Relaxed structures: Re(0001) on HfSiO4(101) (zircon structure)

The metal film is strained to fit the substrate, and the learned potential PET-MAD placed it. DFT then relaxed the substrate's upper half and the film's two nearest planes, with the rest of the film rigid.

The substrate's slab alone (12 Hf, 48 O and 12 Si atoms), relaxed in r2SCAN+rVV10:
72
Lattice="5.5184 0 0 0.684 15.8336 0 0 0 27.4327" pbc="T T F"
O 4.933 0.012 5.5
O 1.772 3.197 5.501
O 3.321 5.29 5.5
O 5.679 8.475 5.501
O 1.71 10.568 5.5
O 4.067 13.753 5.501
Hf 0.787 1.461 5.626
Hf 4.694 6.739 5.626
Hf 3.083 12.017 5.626
O 4.683 2.662 5.895
O 3.071 7.94 5.895
O 1.46 13.218 5.895
Si 2.073 4.594 6.246
Si 0.461 9.872 6.246
Si 4.369 15.15 6.246
O 2.343 0.309 6.289
O 0.731 5.587 6.289
O 4.638 10.865 6.289
Si 4.738 2.62 7.476
Si 3.127 7.898 7.476
Si 1.516 13.176 7.476
O 0.556 1.631 7.64
O 4.463 6.909 7.64
O 2.851 12.187 7.64
O 2.191 4.507 7.919
O 0.579 9.785 7.919
O 4.486 15.063 7.919
O 3.47 2.039 8.279
O 4.924 4.003 8.279
O 1.858 7.317 8.279
O 3.313 9.281 8.279
O 5.765 12.595 8.279
O 1.701 14.559 8.279
Hf 2.064 0.515 8.593
Hf 0.452 5.793 8.593
Hf 4.359 11.071 8.593
Hf 3.125 3.814 9.654
Hf 1.514 9.092 9.654
Hf 5.421 14.37 9.654
O 0.3 0.299 9.977
O 1.755 2.265 9.977
O 4.207 5.577 9.977
O 5.662 7.543 9.977
O 2.595 10.855 9.977
O 4.05 12.821 9.977
O 1.421 5.075 10.364
O 5.328 10.353 10.364
O 3.717 15.631 10.364
O 4.656 2.681 10.62
O 3.045 7.959 10.62
O 1.433 13.237 10.62
Si 0.475 1.691 10.771
Si 4.382 6.969 10.771
Si 2.771 12.246 10.771
O 2.875 3.998 11.986
Si 1.54 4.987 12.047
O 1.264 9.276 11.986
Si 5.446 10.265 12.047
O 5.171 14.554 11.986
Si 3.835 15.543 12.047
O 0.538 1.644 12.353
O 4.445 6.921 12.353
O 2.834 12.199 12.353
Hf 4.435 2.844 12.629
Hf 2.824 8.122 12.629
Hf 1.212 13.4 12.629
O 3.449 1.109 12.782
O 0.287 4.293 12.782
O 1.838 6.387 12.782
O 4.194 9.571 12.782
O 5.745 11.665 12.783
O 2.583 14.849 12.782

The strained film alone (56 Re atoms), relaxed in r2SCAN+rVV10:
56
Lattice="5.5184 0 0 0.684 15.8336 0 0 0 27.4327" pbc="T T F"
Re 2.481 0.512 15.027
Re 5.24 0.512 15.027
Re 1.002 2.773 15.027
Re 3.761 2.773 15.027
Re 2.282 5.035 15.027
Re 5.042 5.035 15.027
Re 0.803 7.297 15.027
Re 3.563 7.297 15.027
Re 2.084 9.559 15.027
Re 4.843 9.559 15.027
Re 0.605 11.821 15.027
Re 3.364 11.821 15.027
Re 1.885 14.083 15.027
Re 4.644 14.083 15.027
Re 1.086 1.251 17.17
Re 3.845 1.251 17.17
Re 2.366 3.513 17.17
Re 5.125 3.513 17.17
Re 0.887 5.775 17.17
Re 3.646 5.775 17.17
Re 2.168 8.037 17.17
Re 4.927 8.037 17.17
Re 0.689 10.299 17.17
Re 3.448 10.299 17.17
Re 1.969 12.561 17.17
Re 4.728 12.561 17.17
Re 3.249 14.823 17.17
Re 6.008 14.823 17.17
Re 2.486 0.502 19.506
Re 5.245 0.502 19.506
Re 1.007 2.764 19.506
Re 3.766 2.764 19.506
Re 2.287 5.026 19.506
Re 5.046 5.026 19.506
Re 0.808 7.288 19.506
Re 3.567 7.288 19.506
Re 2.088 9.55 19.506
Re 4.847 9.55 19.506
Re 0.609 11.812 19.506
Re 3.368 11.812 19.506
Re 1.889 14.073 19.506
Re 4.649 14.073 19.506
Re 1.073 1.256 21.731
Re 3.832 1.256 21.731
Re 2.353 3.518 21.731
Re 5.112 3.518 21.731
Re 0.874 5.78 21.731
Re 3.633 5.78 21.731
Re 2.154 8.042 21.731
Re 4.914 8.042 21.731
Re 0.675 10.303 21.731
Re 3.435 10.303 21.731
Re 1.956 12.566 21.731
Re 4.715 12.566 21.731
Re 3.236 14.827 21.731
Re 5.995 14.827 21.731
